Relaxed structures: F-43m AlAs(110) on Cmc21 ZrGeTe4(010)

2 cells of AlAs(110) on 1 of ZrGeTe4(010), with [1-10] along [100]; the film is strained by −0.3% and −2.1% in the plane and +1.0% along its normal. The learned potential PET-MAD placed the film on the substrate, for up to three pairs of terminations. DFT then relaxed up to 6 Å on each side of the interface, with the rest of the substrate held and the rest of the film rigid, and the same atoms of each slab alone.

The interface (18 Al, 18 As, 6 Ge, 24 Te and 6 Zr atoms), relaxed in r2SCAN+rVV10:
72
Lattice="3.9951 0 0 0 11.0912 0 0 0 56" pbc="T T F"
Te 0.006 10.726 6.872
Te 0.002 2.08 8.109
Te 1.993 8.044 8.466
Zr 1.999 0.023 8.992
Te 1.996 4.697 10.111
Ge 3.994 7.691 10.227
Ge 1.997 2.131 10.911
Te 0.003 10.258 11.03
Zr 0 5.552 12.137
Te 0 2.52 12.655
Te 1.998 7.613 12.987
Te 1.998 5.219 14.321
Te 1.998 10.764 14.914
Te 1.998 2.068 16.247
Te 0 8.065 16.579
Zr 0 0.006 17.097
Te 0 4.695 18.231
Ge 1.998 7.665 18.33
Ge 0 2.119 19.032
Te 1.998 10.241 19.131
Zr 1.998 5.552 20.265
Te 1.998 2.52 20.783
Te 0 7.613 21.115
Te 0 5.219 22.448
Te 0 10.764 23.041
Te 0 2.068 24.374
Te 1.998 8.065 24.707
Zr 1.998 0.009 25.223
Te 1.998 4.701 26.353
Ge 0 7.674 26.454
Ge 1.998 2.124 27.148
Te 0 10.247 27.255
Zr 0 5.555 28.376
Te 0.001 2.507 28.902
Te 1.994 7.609 29.161
Te 2.002 5.271 30.631
As 3.973 8.331 32.509
As 3.961 2.734 32.556
Al 1.975 7.032 32.968
Al 1.964 1.557 33.218
Al 3.965 3.969 34.71
Al 3.969 9.445 34.668
As 1.968 5.375 34.76
As 1.97 10.862 34.81
Al 1.969 1.196 36.813
As 3.967 2.604 36.768
Al 1.968 6.74 36.798
As 3.966 8.146 36.769
Al 3.966 3.961 38.812
As 1.969 5.358 38.812
Al 3.966 9.506 38.812
As 1.969 10.903 38.812
Al 1.968 1.188 40.835
As 3.967 2.585 40.835
Al 1.968 6.733 40.835
As 3.967 8.131 40.835
Al 3.966 3.961 42.859
As 1.969 5.358 42.859
Al 3.966 9.506 42.859
As 1.969 10.903 42.859
Al 1.97 1.208 44.856
As 3.968 2.616 44.904
Al 1.97 6.754 44.856
As 3.968 8.162 44.904
As 1.973 5.355 46.872
As 1.973 10.9 46.872
Al 3.972 3.95 47.002
Al 3.972 9.495 47.002
Al 1.967 1.628 48.459
Al 1.967 7.173 48.459
As 3.966 2.773 49.155
As 3.966 8.319 49.155

The strained slab of F-43m AlAs(110) alone (18 Al and 18 As atoms), relaxed in r2SCAN+rVV10:
36
Lattice="3.9951 0 0 0 11.0912 0 0 0 30.24" pbc="T T F"
As 3.962 2.761 6.788
As 3.962 8.306 6.788
Al 1.965 1.603 7.475
Al 1.965 7.148 7.475
Al 3.963 3.933 8.952
Al 3.963 9.479 8.952
As 1.965 5.341 9.071
As 1.965 10.887 9.071
As 3.963 2.603 11.045
As 3.963 8.148 11.045
Al 1.966 1.192 11.094
Al 1.966 6.737 11.095
Al 3.962 3.95 13.094
As 1.966 5.347 13.095
Al 3.962 9.495 13.094
As 1.966 10.893 13.095
Al 1.964 1.177 15.118
As 3.963 2.574 15.118
Al 1.964 6.723 15.118
As 3.963 8.12 15.118
Al 3.962 3.95 17.142
As 1.966 5.347 17.142
Al 3.962 9.495 17.142
As 1.966 10.893 17.142
Al 1.966 1.198 19.139
Al 1.966 6.743 19.139
As 3.965 2.605 19.187
As 3.965 8.151 19.187
As 1.97 5.344 21.155
As 1.97 10.889 21.155
Al 3.968 3.939 21.285
Al 3.968 9.485 21.285
Al 1.963 1.617 22.743
Al 1.963 7.162 22.743
As 3.962 2.762 23.438
As 3.962 8.308 23.438
